Relaxed structures from a DFT study of Zn on Ga's site at the Ga core of the 90° Shockley partial in GaP (F-43m)

They can include metastable forms and reference structures, such as a clean host or a free molecule. Learned potentials proposed many of the starting structures, and made any amorphous part.

The defect in the dipole's cell (Ga287P288Zn, charge +3), relaxed in r2SCAN:
576
Lattice="18.8726 -18.9398 0.0166 21.1277 18.9398 -0.0294 0 0 15.4207" pbc="T T T"
Ga 21.85 -15.368 0.015
P 15.07 -13.023 0.01
Ga 17.299 -12.227 0.011
Ga 23.923 -12.151 0.006
P 10.559 -9.874 0.021
P 17.275 -9.863 0.008
Ga 19.502 -9.07 0.007
P 19.544 -6.706 0.005
P 26.158 -6.699 0.002
Ga 28.377 -5.952 0.022
Ga 15.106 -5.929 0.001
Ga 21.77 -5.905 0.003
Ga 8.335 -5.825 0.015
P 28.442 -3.588 0.015
P 21.894 -3.542 -0.001
P 8.334 -3.407 0.013
Ga 3.701 -2.753 0.011
Ga 17.5 -2.77 -0.003
P 3.421 -0.383 0.034
P 17.802 -0.415 -0.005
Ga 13.453 0.427 0.002
P 34.08 2.707 0.001
P 20.317 2.76 -0.006
P 7.255 2.956 0.001
Ga 15.938 3.545 -0.002
Ga 22.567 3.568 -0.008
Ga 36.306 3.555 -0.015
P 16.029 5.899 0.005
P 22.679 5.929 -0.003
P 29.426 5.857 0.032
Ga 11.67 6.742 -0.006
Ga 18.252 6.696 -0.002
Ga 24.925 6.713 0.001
Ga 31.673 6.671 -0.001
P 11.67 9.068 -0.002
P 18.286 9.054 0.002
P 24.972 9.087 -0.003
Ga 13.883 9.822 0.03
Ga 20.502 9.86 -0.006
Ga 27.214 9.885 0.009
P 20.477 12.225 -0.012
P 27.221 12.276 -0.007
Ga 16.057 12.944 -0.007
Ga 22.695 13.021 -0.014
Ga 18.135 16.145 -0.024
Zn 7.306 0.689 0.098
Ga 29.41 3.468 0.087
P 13.858 12.163 0.07
Ga 30.665 -2.893 0.224
P 31.266 -0.601 0.749
P 33.335 -0.605 1.637
P 16.329 -16.177 1.928
Ga 18.542 -15.372 1.932
P 18.426 -13.015 1.933
P 25.013 -12.902 1.94
Ga 13.91 -12.27 1.94
Ga 20.637 -12.217 1.934
P 13.91 -9.884 1.938
P 20.609 -9.859 1.931
P 27.212 -9.818 1.926
Ga 16.153 -9.084 1.938
Ga 29.439 -9.119 1.936
Ga 22.815 -9.049 1.934
P 29.435 -6.792 1.938
P 16.198 -6.709 1.942
P 22.853 -6.696 1.93
P 9.46 -6.648 1.944
Ga 11.73 -5.908 1.915
Ga 18.444 -5.921 1.934
Ga 25.07 -5.923 1.928
P 18.569 -3.554 1.937
P 25.166 -3.565 1.921
P 4.882 -3.513 1.939
P 11.826 -3.53 1.891
Ga 33.758 -2.925 1.93
Ga 14.131 -2.765 1.923
Ga 27.382 -2.818 1.936
Ga 20.818 -2.747 1.923
P 27.702 -0.46 1.865
P 14.486 -0.411 1.93
P 21.126 -0.394 1.903
Ga 16.744 0.392 1.918
Ga 23.397 0.41 1.855
Ga 37.778 0.408 1.874
Ga 10.551 0.665 1.868
P 16.998 2.745 1.923
P 4.072 2.776 1.93
P 23.683 2.761 1.908
P 10.439 2.945 1.923
Ga 32.835 3.423 1.929
Ga 25.968 3.522 1.916
Ga 12.696 3.624 1.931
Ga 19.233 3.553 1.918
Ga 6.191 3.717 1.934
P 32.79 5.826 1.918
P 19.343 5.911 1.924
P 26.047 5.895 1.922
P 12.736 5.958 1.927
Ga 14.961 6.699 1.935
Ga 21.571 6.716 1.922
Ga 8.341 6.798 1.903
P 14.977 9.043 1.949
P 21.615 9.08 1.922
P 28.333 9.059 1.937
Ga 17.185 9.835 1.93
Ga 23.845 9.876 1.921
P 17.155 12.19 1.928
P 23.833 12.246 1.914
Ga 19.354 12.997 1.916
Ga 26.066 13.052 1.918
P 19.252 15.358 1.9
Ga 21.447 16.166 1.894
P 21.15 18.53 1.871
Ga 9.437 -9.051 1.95
Ga 31.634 -6.051 2.041
Ga 7.119 -2.66 1.967
Ga 4.526 0.43 1.984
Ga 28.304 6.665 1.962
P 6.877 -0.304 2.104
P 30.486 2.65 2.064
P 31.593 -3.715 2.173
Ga 29.858 0.362 2.374
P 36.613 -0.42 3.741
Ga 26.593 0.384 3.744
Ga 34.309 0.38 3.706
P 21.889 -3.548 3.85
Ga 3.657 -2.765 3.849
Ga 24.116 -2.76 3.845
Ga 10.708 -2.743 3.82
P 3.326 -0.404 3.829
P 11.268 -0.413 3.758
P 24.38 -0.404 3.818
Ga 1.085 0.407 3.818
Ga 20.039 0.405 3.844
P 34.051 2.728 3.833
P 13.721 2.766 3.843
P 20.319 2.758 3.842
Ga 36.299 3.542 3.82
Ga 22.571 3.556 3.836
P 22.681 5.921 3.844
P 9.441 6.066 3.83
Ga 24.926 6.707 3.846
P 24.971 9.082 3.846
Ga 20.497 9.853 3.849
P 20.467 12.215 3.842
P 27.219 12.275 3.845
Ga 22.681 13.008 3.837
P 22.575 15.37 3.823
Ga 18.136 16.164 3.818
P 19.644 -16.177 3.86
Ga 21.836 -15.364 3.87
P 15.066 -13.035 3.861
P 21.733 -13.01 3.864
Ga 17.296 -12.236 3.859
Ga 23.916 -12.177 3.879
P 10.557 -9.883 3.872
P 17.276 -9.871 3.86
P 23.895 -9.838 3.867
Ga 12.797 -9.068 3.868
Ga 19.503 -9.075 3.859
Ga 26.103 -9.081 3.859
P 12.83 -6.679 3.868
P 19.547 -6.712 3.857
P 26.115 -6.749 3.858
Ga 28.339 -6.079 3.864
Ga 15.089 -5.903 3.871
Ga 21.769 -5.907 3.856
Ga 8.334 -5.815 3.878
P 28.332 -3.762 3.85
P 34.851 -3.624 3.872
P 15.191 -3.525 3.887
P 8.347 -3.395 3.883
Ga 17.475 -2.753 3.864
P 17.759 -0.397 3.88
Ga 13.499 0.413 3.89
P 27.064 2.713 3.868
P 7.24 2.924 3.86
Ga 15.945 3.551 3.855
Ga 9.396 3.759 3.891
P 29.419 5.849 3.916
P 16.032 5.904 3.861
Ga 18.252 6.695 3.853
Ga 31.673 6.658 3.854
Ga 11.665 6.755 3.859
P 11.667 9.084 3.857
P 18.284 9.05 3.854
Ga 13.888 9.806 3.885
Ga 27.213 9.883 3.857
P 13.874 12.14 3.924
Ga 16.056 12.959 3.862
Ga 29.394 3.46 3.983
Ga 30.45 -2.92 4.102
Ga 7.711 0.631 4.148
P 29.878 -0.614 4.644
Ga 9.887 0.619 5.316
P 27.801 -0.602 5.51
P 33.432 -0.471 5.685
Ga 37.729 0.393 5.685
P 10.506 2.859 5.724
Ga 21.437 16.169 5.747
P 21.121 18.533 5.706
P 16.297 -16.188 5.78
Ga 18.515 -15.383 5.784
P 18.412 -13.024 5.789
P 25.018 -12.95 5.806
Ga 13.945 -12.235 5.793
Ga 20.622 -12.223 5.789
P 13.928 -9.863 5.791
P 20.6 -9.864 5.789
P 27.209 -9.822 5.789
Ga 9.436 -9.062 5.8
Ga 16.167 -9.075 5.787
Ga 22.805 -9.053 5.791
Ga 29.434 -9.107 5.804
P 29.434 -6.774 5.81
P 9.45 -6.663 5.8
P 16.211 -6.707 5.785
P 22.842 -6.704 5.787
Ga 11.705 -5.859 5.8
Ga 18.452 -5.918 5.784
Ga 25.059 -5.947 5.787
P 4.801 -3.569 5.778
P 18.579 -3.555 5.78
P 25.134 -3.598 5.781
P 11.757 -3.459 5.814
Ga 27.346 -2.909 5.761
Ga 33.743 -2.835 5.786
Ga 7.008 -2.716 5.783
Ga 14.077 -2.704 5.824
Ga 20.822 -2.747 5.777
P 6.45 -0.396 5.835
P 21.113 -0.393 5.772
Ga 4.269 0.409 5.802
Ga 16.662 0.402 5.824
Ga 23.358 0.42 5.758
P 4.04 2.773 5.787
P 17.005 2.751 5.782
P 23.66 2.768 5.773
Ga 19.239 3.548 5.772
Ga 25.932 3.546 5.77
Ga 32.919 3.53 5.801
Ga 6.195 3.649 5.798
Ga 12.709 3.606 5.777
P 12.746 5.948 5.772
P 19.344 5.909 5.778
P 26.032 5.91 5.781
P 32.839 5.896 5.779
Ga 14.962 6.704 5.793
Ga 21.572 6.704 5.773
Ga 28.288 6.683 5.818
Ga 8.339 6.789 5.769
P 14.979 9.046 5.81
P 21.606 9.066 5.775
P 28.324 9.066 5.791
Ga 17.189 9.83 5.782
Ga 23.834 9.851 5.773
P 17.16 12.18 5.779
P 23.804 12.216 5.766
Ga 19.353 13.002 5.768
Ga 26.029 13.007 5.765
P 19.243 15.365 5.751
Ga 31.642 -6.042 5.864
P 31.613 -3.702 5.947
P 14.356 -0.343 5.929
P 30.682 2.696 5.924
Ga 31.291 0.403 6.227
P 9.729 -0.389 7.455
Ga 10.394 -2.692 7.641
P 24.533 -0.4 7.622
Ga 26.844 0.39 7.577
Ga 34.545 0.364 7.569
Ga 9.461 3.68 7.641
P 19.623 -16.179 7.717
Ga 21.812 -15.362 7.714
P 15.07 -13.03 7.722
P 21.732 -13.004 7.719
Ga 17.297 -12.232 7.719
Ga 23.918 -12.162 7.714
P 10.558 -9.878 7.73
P 17.277 -9.868 7.716
P 23.911 -9.818 7.717
Ga 12.799 -9.072 7.718
Ga 19.501 -9.071 7.715
Ga 26.125 -9.047 7.717
P 12.841 -6.686 7.705
P 19.548 -6.708 7.712
P 26.157 -6.699 7.718
Ga 28.379 -5.955 7.732
Ga 8.261 -5.913 7.72
Ga 15.101 -5.918 7.712
Ga 21.77 -5.9 7.712
P 15.221 -3.551 7.707
P 28.444 -3.59 7.726
P 34.844 -3.649 7.701
P 8.175 -3.544 7.71
P 21.897 -3.538 7.704
Ga 3.646 -2.778 7.712
Ga 17.492 -2.763 7.709
Ga 24.128 -2.745 7.701
P 3.252 -0.422 7.732
P 17.795 -0.409 7.71
P 36.757 -0.427 7.656
Ga 1.014 0.398 7.706
Ga 7.537 0.428 7.706
Ga 20.04 0.407 7.693
P 27.1 2.734 7.673
P 34.077 2.703 7.712
P 7.315 2.799 7.687
P 20.315 2.759 7.705
P 13.8 2.881 7.711
Ga 36.303 3.549 7.697
Ga 15.998 3.609 7.71
Ga 22.563 3.561 7.702
P 16.064 5.947 7.718
P 22.671 5.919 7.706
P 29.424 5.855 7.742
P 9.447 6.006 7.674
Ga 11.664 6.736 7.693
Ga 18.274 6.721 7.708
Ga 24.915 6.695 7.711
Ga 31.673 6.667 7.709
P 11.667 9.065 7.703
P 18.293 9.071 7.713
P 24.95 9.061 7.707
Ga 13.88 9.821 7.738
Ga 27.187 9.843 7.718
Ga 20.504 9.861 7.703
P 20.464 12.221 7.699
P 27.162 12.216 7.7
Ga 16.057 12.945 7.703
Ga 22.678 13.005 7.694
P 22.564 15.367 7.683
Ga 18.137 16.145 7.687
Ga 29.409 3.466 7.796
P 13.857 12.163 7.779
Ga 30.667 -2.894 7.934
Ga 13.363 0.585 7.931
P 31.27 -0.602 8.459
Ga 11.123 0.643 8.99
P 33.338 -0.606 9.35
P 11.758 -3.422 9.528
P 10.551 2.87 9.531
P 16.32 -16.181 9.646
Ga 18.529 -15.373 9.648
P 18.42 -13.017 9.646
P 25.022 -12.956 9.626
Ga 13.909 -12.275 9.648
Ga 20.628 -12.215 9.644
P 13.912 -9.89 9.642
P 20.606 -9.857 9.642
P 27.212 -9.844 9.637
Ga 16.155 -9.091 9.643
Ga 29.435 -9.127 9.642
Ga 22.811 -9.043 9.639
P 29.433 -6.798 9.648
P 9.454 -6.657 9.64
P 16.206 -6.719 9.638
P 22.852 -6.691 9.638
Ga 18.449 -5.925 9.639
Ga 25.07 -5.92 9.64
Ga 11.706 -5.834 9.599
P 18.581 -3.559 9.634
P 25.166 -3.562 9.632
Ga 33.759 -2.927 9.642
Ga 27.383 -2.818 9.645
Ga 14.114 -2.728 9.614
Ga 20.825 -2.745 9.629
P 27.701 -0.46 9.573
P 21.142 -0.393 9.601
Ga 4.324 0.416 9.635
Ga 23.407 0.411 9.559
Ga 37.763 0.403 9.608
P 4.05 2.774 9.621
P 17.02 2.756 9.64
P 23.684 2.762 9.619
Ga 32.834 3.421 9.641
Ga 25.969 3.521 9.627
Ga 6.203 3.647 9.563
Ga 19.245 3.557 9.638
Ga 12.718 3.704 9.604
P 32.788 5.824 9.629
P 19.349 5.914 9.637
P 26.045 5.893 9.633
P 12.759 6.018 9.637
Ga 14.981 6.73 9.644
Ga 21.573 6.712 9.636
Ga 8.349 6.765 9.597
P 21.607 9.073 9.634
P 28.331 9.053 9.646
Ga 17.193 9.848 9.642
Ga 23.835 9.858 9.633
P 17.156 12.199 9.642
P 23.806 12.224 9.626
Ga 19.355 13 9.63
Ga 26.033 13.01 9.629
P 19.247 15.358 9.618
Ga 21.44 16.164 9.616
P 21.128 18.527 9.624
Ga 9.439 -9.058 9.659
P 4.811 -3.562 9.651
Ga 7.044 -2.776 9.669
P 6.604 -0.412 9.657
P 14.575 -0.399 9.677
Ga 16.797 0.399 9.665
Ga 28.304 6.661 9.674
P 14.986 9.066 9.661
Ga 31.632 -6.054 9.751
P 30.484 2.65 9.775
P 31.593 -3.718 9.884
Ga 29.857 0.362 10.083
P 11.099 -0.326 11.297
Ga 34.305 0.38 11.425
Ga 9.486 3.664 11.448
P 12.831 -6.671 11.532
P 15.212 -3.55 11.547
Ga 10.708 -2.688 11.51
P 24.383 -0.401 11.528
P 36.607 -0.421 11.473
Ga 26.595 0.385 11.454
P 34.049 2.728 11.547
P 13.706 2.777 11.532
P 7.268 2.947 11.54
Ga 36.297 3.542 11.536
P 9.447 5.996 11.521
P 22.578 15.37 11.546
Ga 18.134 16.163 11.537
P 19.648 -16.177 11.573
Ga 21.838 -15.362 11.572
P 15.065 -13.036 11.573
P 21.734 -13.01 11.571
Ga 17.295 -12.236 11.572
Ga 23.916 -12.18 11.551
P 10.558 -9.882 11.583
P 17.276 -9.872 11.57
P 23.896 -9.841 11.561
Ga 12.796 -9.064 11.559
Ga 19.502 -9.076 11.569
Ga 26.107 -9.088 11.562
P 26.115 -6.754 11.567
P 19.547 -6.713 11.567
Ga 28.338 -6.081 11.574
Ga 15.097 -5.918 11.561
Ga 21.768 -5.906 11.565
Ga 8.338 -5.834 11.571
P 28.331 -3.763 11.561
P 34.849 -3.625 11.588
P 21.89 -3.547 11.559
P 8.358 -3.415 11.56
Ga 3.664 -2.776 11.582
Ga 17.495 -2.763 11.559
Ga 24.117 -2.757 11.555
P 3.345 -0.408 11.593
P 17.847 -0.412 11.583
Ga 1.09 0.407 11.567
Ga 13.459 0.412 11.555
Ga 20.097 0.406 11.557
Ga 7.225 0.665 11.559
P 27.065 2.714 11.58
P 20.331 2.761 11.561
Ga 15.939 3.55 11.558
Ga 22.579 3.56 11.553
P 16.034 5.906 11.57
P 22.685 5.923 11.559
P 29.419 5.851 11.629
Ga 18.254 6.696 11.563
Ga 24.929 6.707 11.559
Ga 31.673 6.659 11.566
Ga 11.658 6.756 11.557
P 11.658 9.085 11.571
P 18.285 9.052 11.566
P 24.972 9.082 11.558
Ga 13.885 9.804 11.596
Ga 20.499 9.854 11.563
Ga 27.214 9.88 11.567
P 13.872 12.138 11.638
P 20.468 12.216 11.558
P 27.218 12.271 11.553
Ga 16.055 12.958 11.576
Ga 22.683 13.007 11.555
Ga 29.394 3.461 11.695
Ga 30.448 -2.921 11.813
P 29.876 -0.614 12.354
P 27.799 -0.603 13.22
Ga 10.568 0.682 13.29
P 11.819 -3.506 13.45
P 33.424 -0.471 13.398
Ga 37.74 0.398 13.411
P 10.47 2.951 13.448
P 21.141 18.536 13.448
P 16.307 -16.183 13.494
Ga 18.528 -15.38 13.5
P 18.416 -13.022 13.502
P 25.019 -12.904 13.487
Ga 13.943 -12.231 13.5
Ga 20.628 -12.224 13.502
P 13.926 -9.859 13.489
P 20.601 -9.865 13.5
P 27.218 -9.834 13.49
Ga 9.44 -9.054 13.513
Ga 16.166 -9.077 13.496
Ga 22.807 -9.057 13.493
Ga 29.436 -9.104 13.517
P 29.433 -6.772 13.523
P 9.463 -6.65 13.504
P 16.21 -6.71 13.489
P 22.841 -6.706 13.494
Ga 11.729 -5.894 13.476
Ga 18.453 -5.922 13.493
Ga 25.058 -5.948 13.494
P 18.582 -3.56 13.488
P 25.132 -3.598 13.491
P 4.869 -3.535 13.5
Ga 27.344 -2.91 13.471
Ga 14.129 -2.767 13.487
Ga 33.739 -2.835 13.498
Ga 7.113 -2.733 13.481
Ga 20.828 -2.749 13.489
P 6.8 -0.368 13.539
P 14.469 -0.41 13.498
P 21.137 -0.397 13.494
Ga 4.434 0.428 13.501
Ga 16.747 0.395 13.49
Ga 23.374 0.421 13.476
P 16.996 2.747 13.489
P 4.076 2.781 13.479
P 23.668 2.771 13.488
Ga 25.937 3.55 13.483
Ga 32.918 3.531 13.513
Ga 12.723 3.635 13.461
Ga 19.237 3.552 13.487
Ga 6.199 3.717 13.501
P 19.345 5.911 13.49
P 26.037 5.915 13.494
P 32.839 5.898 13.49
P 12.741 5.965 13.483
Ga 14.965 6.705 13.499
Ga 21.575 6.711 13.487
Ga 28.291 6.69 13.531
Ga 8.356 6.773 13.457
P 14.979 9.046 13.522
P 21.615 9.074 13.488
P 28.33 9.075 13.503
Ga 17.19 9.829 13.493
Ga 23.846 9.866 13.487
P 17.163 12.179 13.492
P 23.829 12.236 13.48
Ga 19.356 13.004 13.482
Ga 26.061 13.032 13.482
P 19.251 15.368 13.467
Ga 21.447 16.172 13.47
Ga 31.641 -6.041 13.577
P 30.681 2.697 13.636
P 31.61 -3.702 13.659
Ga 31.285 0.404 13.939
P 11.069 -0.381 15.296
P 24.535 -0.402 15.341
Ga 26.846 0.389 15.292
Ga 34.54 0.367 15.277
P 19.655 -16.175 15.424
P 21.746 -13.008 15.427
P 23.912 -9.81 15.422
Ga 12.804 -9.081 15.424
Ga 26.129 -9.047 15.417
P 12.848 -6.702 15.408
P 15.23 -3.561 15.416
P 34.843 -3.649 15.411
Ga 10.676 -2.768 15.384
Ga 24.126 -2.747 15.414
P 36.749 -0.428 15.363
Ga 1.116 0.408 15.408
Ga 20.047 0.406 15.406
P 27.102 2.734 15.385
P 13.691 2.777 15.411
Ga 9.412 3.727 15.398
P 9.448 6.04 15.396
P 22.605 15.388 15.393
